Relaxed structures: CdSnPAs

Biaxial strain was applied to CdSnPAs in the (100) plane. Positive strain is tensile. Indices refer to the conventional cell of the ordered crystal (I212121). On the tetragonal axes of the simpler crystal in which Cd and Sn aren't told apart, (100) is of the type {110}. The atoms and the rest of the lattice relaxed, so that the only stress is the imposed one.

CdSnPAs (I212121), relaxed in N12 (VASP):
{"group": "I2_12_12_1", "cell": {"a": 5.949, "b": 6.013, "c": 11.77}, "sites": [["As", "4a", 0.2469, 0, 0.75], ["Cd", "4c", 0, 0.25, 0.6149], ["P", "4b", 0.25, 0.4874, 0], ["Sn", "4c", 0, 0.25, 0.1235]]}

CdSnPAs (I212121), relaxed in r2SCAN+D3(BJ)-ATM (our DFT code):
{"group": "I2_12_12_1", "cell": {"a": 5.974, "b": 6.038, "c": 11.779}, "sites": [["As", "4a", 0.2483, 0, 0.75], ["Cd", "4c", 0, 0.25, 0.6159], ["P", "4b", 0.25, 0.4878, 0], ["Sn", "4c", 0, 0.25, 0.1236]]}

CdSnPAs (I212121), -2% biaxial strain in the (100) plane, relaxed in r2SCAN (our DFT code):
{"group": "I2_12_12_1", "cell": {"a": 5.94, "b": 6.136, "c": 11.592}, "sites": [["As", "4b", 0.25, 0.0017, 0.5], ["Cd", "4c", 0, 0.25, 0.1327], ["P", "4a", 0.2398, 0.5, 0.75], ["Sn", "4c", 0, 0.25, 0.6275]]}

CdSnPAs (I212121), -2% biaxial strain in the (100) plane, relaxed in PBEsol (our DFT code):
{"group": "I2_12_12_1", "cell": {"a": 5.901, "b": 6.094, "c": 11.564}, "sites": [["As", "4b", 0.25, 0.0026, 0], ["Cd", "4c", 0, 0.25, 0.1334], ["P", "4a", 0.2429, 0.5, 0.75], ["Sn", "4c", 0, 0.25, 0.6272]]}

CdSnPAs (I212121), -2% biaxial strain in the (100) plane, relaxed in N12 (VASP):
{"group": "I2_12_12_1", "cell": {"a": 5.893, "b": 6.082, "c": 11.533}, "sites": [["As", "4b", 0.25, 0.0005, 0], ["Cd", "4c", 0, 0.25, 0.1339], ["P", "4a", 0.2394, 0.5, 0.75], ["Sn", "4c", 0, 0.25, 0.6273]]}

CdSnPAs (I212121), -2% biaxial strain in the (100) plane, relaxed in r2SCAN+D3(BJ)-ATM (our DFT code):
{"group": "I2_12_12_1", "cell": {"a": 5.917, "b": 6.113, "c": 11.543}, "sites": [["As", "4b", 0.25, 0.0013, 0.5], ["Cd", "4c", 0, 0.25, 0.1327], ["P", "4a", 0.2401, 0.5, 0.75], ["Sn", "4c", 0, 0.25, 0.6275]]}

CdSnPAs (I212121), -2% biaxial strain in the (100) plane, relaxed in HISS (our DFT code):
{"group": "I2_12_12_1", "cell": {"a": 5.903, "b": 6.099, "c": 11.505}, "sites": [["As", "4b", 0.25, 0.0046, 0.5], ["Cd", "4c", 0, 0.25, 0.1318], ["P", "4a", 0.2381, 0.5, 0.75], ["Sn", "4c", 0, 0.25, 0.628]]}

CdSnPAs (I212121), -2% biaxial strain in the (100) plane, relaxed in HSE06 (VASP):
{"group": "I2_12_12_1", "cell": {"a": 5.939, "b": 6.135, "c": 11.577}, "sites": [["As", "4b", 0.25, 0.0039, 0.5], ["Cd", "4c", 0, 0.25, 0.1318], ["P", "4a", 0.2385, 0.5, 0.75], ["Sn", "4c", 0, 0.25, 0.6279]]}

CdSnPAs (I212121), -1% biaxial strain in the (100) plane, relaxed in r2SCAN (our DFT code):
{"group": "I2_12_12_1", "cell": {"a": 6.001, "b": 6.068, "c": 11.71}, "sites": [["As", "4b", 0.25, 0.0003, 0.5], ["Cd", "4c", 0, 0.25, 0.1333], ["P", "4a", 0.2387, 0.5, 0.75], ["Sn", "4c", 0, 0.25, 0.627]]}

CdSnPAs (I212121), -1% biaxial strain in the (100) plane, relaxed in PBEsol (our DFT code):
{"group": "I2_12_12_1", "cell": {"a": 5.962, "b": 6.024, "c": 11.682}, "sites": [["As", "4b", 0.25, 0.0042, 0], ["Cd", "4c", 0, 0.25, 0.1341], ["P", "4a", 0.2416, 0.5, 0.75], ["Sn", "4c", 0, 0.25, 0.6267]]}

CdSnPAs (I212121), -1% biaxial strain in the (100) plane, relaxed in N12 (VASP):
{"group": "I2_12_12_1", "cell": {"a": 5.953, "b": 6.016, "c": 11.651}, "sites": [["As", "4b", 0.25, 0.0018, 0], ["Cd", "4c", 0, 0.25, 0.1345], ["P", "4a", 0.2383, 0.5, 0.75], ["Sn", "4c", 0, 0.25, 0.6269]]}

CdSnPAs (I212121), -1% biaxial strain in the (100) plane, relaxed in r2SCAN+D3(BJ)-ATM (our DFT code):
{"group": "I2_12_12_1", "cell": {"a": 5.977, "b": 6.044, "c": 11.661}, "sites": [["As", "4b", 0.25, 0.0002, 0], ["Cd", "4c", 0, 0.25, 0.1335], ["P", "4a", 0.2389, 0.5, 0.75], ["Sn", "4c", 0, 0.25, 0.6269]]}

CdSnPAs (I212121), -1% biaxial strain in the (100) plane, relaxed in HISS (our DFT code):
{"group": "I2_12_12_1", "cell": {"a": 5.963, "b": 6.034, "c": 11.622}, "sites": [["As", "4b", 0.25, 0.0034, 0.5], ["Cd", "4c", 0, 0.25, 0.1324], ["P", "4a", 0.237, 0.5, 0.75], ["Sn", "4c", 0, 0.25, 0.6275]]}

CdSnPAs (I212121), -1% biaxial strain in the (100) plane, relaxed in HSE06 (VASP):
{"group": "I2_12_12_1", "cell": {"a": 5.999, "b": 6.069, "c": 11.695}, "sites": [["As", "4b", 0.25, 0.0026, 0.5], ["Cd", "4c", 0, 0.25, 0.1325], ["P", "4a", 0.2373, 0.5, 0.75], ["Sn", "4c", 0, 0.25, 0.6274]]}

CdSnPAs (I212121), +1% biaxial strain in the (100) plane, relaxed in r2SCAN (our DFT code):
{"group": "I2_12_12_1", "cell": {"a": 5.93, "b": 6.122, "c": 11.946}, "sites": [["As", "4a", 0.2475, 0, 0.75], ["Cd", "4c", 0, 0.25, 0.6155], ["P", "4b", 0.25, 0.4866, 0], ["Sn", "4c", 0, 0.25, 0.1239]]}

CdSnPAs (I212121), +1% biaxial strain in the (100) plane, relaxed in PBEsol (our DFT code):
{"group": "I2_12_12_1", "cell": {"a": 5.88, "b": 6.082, "c": 11.918}, "sites": [["As", "4a", 0.2426, 0, 0.75], ["Cd", "4c", 0, 0.25, 0.6147], ["P", "4b", 0.25, 0.4894, 0], ["Sn", "4c", 0, 0.25, 0.1242]]}

CdSnPAs (I212121), +1% biaxial strain in the (100) plane, relaxed in N12 (VASP):
{"group": "I2_12_12_1", "cell": {"a": 5.882, "b": 6.074, "c": 11.886}, "sites": [["As", "4a", 0.2455, 0, 0.75], ["Cd", "4c", 0, 0.25, 0.6144], ["P", "4b", 0.25, 0.4864, 0], ["Sn", "4c", 0, 0.25, 0.1238]]}

CdSnPAs (I212121), +1% biaxial strain in the (100) plane, relaxed in r2SCAN+D3(BJ)-ATM (our DFT code):
{"group": "I2_12_12_1", "cell": {"a": 5.904, "b": 6.098, "c": 11.897}, "sites": [["As", "4a", 0.2469, 0, 0.75], ["Cd", "4c", 0, 0.25, 0.6153], ["P", "4b", 0.25, 0.4867, 0], ["Sn", "4c", 0, 0.25, 0.124]]}

CdSnPAs (I212121), +1% biaxial strain in the (100) plane, relaxed in HISS (our DFT code):
{"group": "I2_12_12_1", "cell": {"a": 5.903, "b": 6.084, "c": 11.857}, "sites": [["As", "4a", 0.2491, 0, 0.25], ["Cd", "4c", 0, 0.25, 0.6164], ["P", "4b", 0.25, 0.4849, 0], ["Sn", "4c", 0, 0.25, 0.1234]]}

CdSnPAs (I212121), +1% biaxial strain in the (100) plane, relaxed in HSE06 (VASP):
{"group": "I2_12_12_1", "cell": {"a": 5.936, "b": 6.121, "c": 11.932}, "sites": [["As", "4a", 0.2499, 0, 0.25], ["Cd", "4c", 0, 0.25, 0.6164], ["P", "4b", 0.25, 0.4852, 0], ["Sn", "4c", 0, 0.25, 0.1234]]}

CdSnPAs (I212121), +2% biaxial strain in the (100) plane, relaxed in r2SCAN (our DFT code):
{"group": "I2_12_12_1", "cell": {"a": 5.86, "b": 6.183, "c": 12.065}, "sites": [["As", "4a", 0.246, 0, 0.75], ["Cd", "4c", 0, 0.25, 0.615], ["P", "4b", 0.25, 0.4856, 0], ["Sn", "4c", 0, 0.25, 0.1243]]}

CdSnPAs (I212121), +2% biaxial strain in the (100) plane, relaxed in PBEsol (our DFT code):
{"group": "I2_12_12_1", "cell": {"a": 5.807, "b": 6.142, "c": 12.036}, "sites": [["As", "4a", 0.241, 0, 0.75], ["Cd", "4c", 0, 0.25, 0.6141], ["P", "4b", 0.25, 0.4884, 0], ["Sn", "4c", 0, 0.25, 0.1246]]}

CdSnPAs (I212121), +2% biaxial strain in the (100) plane, relaxed in N12 (VASP):
{"group": "I2_12_12_1", "cell": {"a": 5.815, "b": 6.134, "c": 12.004}, "sites": [["As", "4a", 0.2441, 0, 0.75], ["Cd", "4c", 0, 0.25, 0.614], ["P", "4b", 0.25, 0.4856, 0], ["Sn", "4c", 0, 0.25, 0.1241]]}

CdSnPAs (I212121), +2% biaxial strain in the (100) plane, relaxed in r2SCAN+D3(BJ)-ATM (our DFT code):
{"group": "I2_12_12_1", "cell": {"a": 5.831, "b": 6.158, "c": 12.014}, "sites": [["As", "4a", 0.2453, 0, 0.75], ["Cd", "4c", 0, 0.25, 0.6147], ["P", "4b", 0.25, 0.4857, 0], ["Sn", "4c", 0, 0.25, 0.1244]]}

CdSnPAs (I212121), +2% biaxial strain in the (100) plane, relaxed in HISS (our DFT code):
{"group": "I2_12_12_1", "cell": {"a": 5.836, "b": 6.144, "c": 11.974}, "sites": [["As", "4a", 0.2497, 0, 0.75], ["Cd", "4c", 0, 0.25, 0.6159], ["P", "4b", 0.25, 0.4839, 0], ["Sn", "4c", 0, 0.25, 0.1238]]}

CdSnPAs (I212121), +2% biaxial strain in the (100) plane, relaxed in HSE06 (VASP):
{"group": "I2_12_12_1", "cell": {"a": 5.868, "b": 6.181, "c": 12.05}, "sites": [["As", "4a", 0.2488, 0, 0.75], ["Cd", "4c", 0, 0.25, 0.6158], ["P", "4b", 0.25, 0.4842, 0], ["Sn", "4c", 0, 0.25, 0.1238]]}

CdSnPAs (I212121), +2% biaxial strain in the (100) plane, relaxed in LDA (SIESTA):
{"group": "I2_12_12_1", "cell": {"a": 5.743, "b": 6.076, "c": 11.984}, "sites": [["As", "4a", 0.2369, 0, 0.75], ["Cd", "4c", 0, 0.25, 0.6141], ["P", "4b", 0.25, 0.4925, 0], ["Sn", "4c", 0, 0.25, 0.1247]]}

CdSnPAs (I212121), +2% biaxial strain in the (100) plane, other dimensions held, relaxed in r2SCAN (our DFT code):
{"group": "I2_12_12_1", "cell": {"a": 6.0, "b": 6.183, "c": 12.065}, "sites": [["As", "4a", 0.2491, 0, 0.75], ["Cd", "4c", 0, 0.25, 0.6161], ["P", "4b", 0.25, 0.4862, 0], ["Sn", "4c", 0, 0.25, 0.1236]]}

CdSnPAs (I212121), +2% biaxial strain in the (100) plane, other dimensions held, relaxed in PBEsol (our DFT code):
{"group": "I2_12_12_1", "cell": {"a": 5.954, "b": 6.142, "c": 12.036}, "sites": [["As", "4a", 0.2444, 0, 0.75], ["Cd", "4c", 0, 0.25, 0.6153], ["P", "4b", 0.25, 0.4893, 0], ["Sn", "4c", 0, 0.25, 0.1238]]}

CdSnPAs (I212121), +2% biaxial strain in the (100) plane, other dimensions held, relaxed in N12 (VASP):
{"group": "I2_12_12_1", "cell": {"a": 5.949, "b": 6.134, "c": 12.004}, "sites": [["As", "4a", 0.2471, 0, 0.75], ["Cd", "4c", 0, 0.25, 0.6149], ["P", "4b", 0.25, 0.4861, 0], ["Sn", "4c", 0, 0.25, 0.1234]]}

CdSnPAs (I212121), +2% biaxial strain in the (100) plane, other dimensions held, relaxed in r2SCAN+D3(BJ)-ATM (our DFT code):
{"group": "I2_12_12_1", "cell": {"a": 5.974, "b": 6.158, "c": 12.014}, "sites": [["As", "4a", 0.2485, 0, 0.75], ["Cd", "4c", 0, 0.25, 0.6159], ["P", "4b", 0.25, 0.4864, 0], ["Sn", "4c", 0, 0.25, 0.1237]]}

CdSnPAs (I212121), +2% biaxial strain in the (100) plane, other dimensions held, relaxed in HISS (our DFT code):
{"group": "I2_12_12_1", "cell": {"a": 5.968, "b": 6.144, "c": 11.974}, "sites": [["As", "4a", 0.2476, 0, 0.25], ["Cd", "4c", 0, 0.25, 0.6169], ["P", "4b", 0.25, 0.4843, 0], ["Sn", "4c", 0, 0.25, 0.1231]]}

CdSnPAs (I212121), +2% biaxial strain in the (100) plane, other dimensions held, relaxed in HSE06 (VASP):
{"group": "I2_12_12_1", "cell": {"a": 6.003, "b": 6.181, "c": 12.05}, "sites": [["As", "4a", 0.2483, 0, 0.25], ["Cd", "4c", 0, 0.25, 0.6169], ["P", "4b", 0.25, 0.4847, 0], ["Sn", "4c", 0, 0.25, 0.1231]]}
